Relaxed crystal structures

YPa3Pt4 (P-1), relaxed in r2SCAN:
{"group": "P-1", "cell": {"a": 7.236, "b": 7.251, "c": 7.428, "alpha": 74.92, "beta": 74.89, "gamma": 74.17}, "sites": [["Y", "2i", 0.0043, 0.2165, 0.3142], ["Pa", "2i", 0.0336, 0.7421, 0.1798], ["Pa", "2i", 0.4617, 0.7566, 0.3216], ["Pa", "2i", 0.4977, 0.2878, 0.1844], ["Pt", "2i", 0.222, 0.4588, 0.9322], ["Pt", "2i", 0.2218, 0.4669, 0.479], ["Pt", "2i", 0.284, 0.0224, 0.0133], ["Pt", "2i", 0.2866, 0.0337, 0.5719]]}

YPaAs2 (R-3m), relaxed in r2SCAN:
{"group": "R-3m", "cell": {"a": 4.094, "c": 20.422}, "sites": [["Y", "3a", 0, 0, 0], ["Pa", "3b", 0, 0, 0.5], ["As", "6c", 0, 0, 0.2504]]}

YPaAs2 (P4/nmm), relaxed in r2SCAN:
{"group": "P4/nmm", "origin": 2, "cell": {"a": 4.1, "c": 11.596}, "sites": [["Y", "2c", 0.25, 0.25, 0.1222], ["Pa", "2c", 0.25, 0.25, 0.6234], ["As", "2c", 0.25, 0.25, 0.3715], ["As", "2c", 0.25, 0.25, 0.8726]]}

YPaSb2 (P4/nmm), relaxed in r2SCAN:
{"group": "P4/nmm", "origin": 2, "cell": {"a": 4.401, "c": 12.449}, "sites": [["Y", "2c", 0.25, 0.25, 0.1222], ["Pa", "2c", 0.25, 0.25, 0.6247], ["Sb", "2c", 0.25, 0.25, 0.3718], ["Sb", "2c", 0.25, 0.25, 0.8749]]}

YPaAs3 (P4/nmm), relaxed in r2SCAN:
{"group": "P4/nmm", "origin": 2, "cell": {"a": 4.047, "c": 13.988}, "sites": [["As", "2a", 0.75, 0.25, 0], ["Pa", "2c", 0.25, 0.25, 0.1636], ["As", "2c", 0.25, 0.25, 0.3876], ["Y", "2c", 0.25, 0.25, 0.5979], ["As", "2c", 0.25, 0.25, 0.7988]]}

Y4Pa3As7 (I4/mmm), relaxed in r2SCAN:
{"group": "I4/mmm", "cell": {"a": 4.104, "c": 40.648}, "sites": [["Pa", "2a", 0, 0, 0], ["As", "4e", 0, 0, 0.0722], ["Y", "4e", 0, 0, 0.1438], ["As", "4e", 0, 0, 0.2142], ["Y", "4e", 0, 0, 0.2855], ["As", "4e", 0, 0, 0.3581], ["Pa", "4e", 0, 0, 0.4292], ["As", "2b", 0, 0, 0.5]]}

Y4Pa3Bi7 (C2/m), relaxed in r2SCAN:
{"group": "C2/m", "cell": {"a": 44.496, "b": 4.449, "c": 4.548, "beta": 94.03}, "sites": [["Y", "4i", 0.1443, 0, 0.176], ["Y", "4i", 0.2854, 0, 0.2745], ["Pa", "2a", 0, 0, 0], ["Pa", "4i", 0.4291, 0, 0.378], ["Bi", "2d", 0, 0.5, 0.5], ["Bi", "4i", 0.0728, 0, 0.1221], ["Bi", "4i", 0.2145, 0, 0.2255], ["Bi", "4i", 0.3569, 0, 0.3249]]}

Y16Bi16H (P-4m2), no spin, relaxed in r2SCAN:
{"group": "P-4m2", "cell": {"a": 8.94, "c": 12.652}, "sites": [["H", "1a", 0, 0, 0], ["Y", "4j", 0.2272, 0, 0.1127], ["Y", "4k", 0.2608, 0.5, 0.1251], ["Y", "4j", 0.2495, 0, 0.6192], ["Y", "4k", 0.2498, 0.5, 0.6268], ["Bi", "4j", 0.25, 0, 0.3691], ["Bi", "4k", 0.2504, 0.5, 0.3766], ["Bi", "4j", 0.2679, 0, 0.8647], ["Bi", "4k", 0.2394, 0.5, 0.8758]]}

PaPtSn (F-43m), relaxed in r2SCAN:
{"group": "F-43m", "cell": {"a": 6.679}, "sites": [["Pa", "4a", 0, 0, 0], ["Sn", "4b", 0.5, 0.5, 0.5], ["Pt", "4c", 0.25, 0.25, 0.25]]}

YPaAs2 (I41/amd), relaxed in r2SCAN:
{"group": "I4_1/amd", "origin": 2, "cell": {"a": 5.817, "c": 11.614}, "sites": [["Y", "4a", 0, 0.75, 0.125], ["Pa", "4b", 0, 0.25, 0.375], ["As", "8e", 0, 0.25, 0.1265]]}

YPaAs2 (P63/mmc), relaxed in r2SCAN:
{"group": "P6_3/mmc", "cell": {"a": 4.012, "c": 14}, "sites": [["Y", "2a", 0, 0, 0], ["Pa", "2d", "1/3", "2/3", 0.75], ["As", "4f", "1/3", "2/3", 0.1227]]}
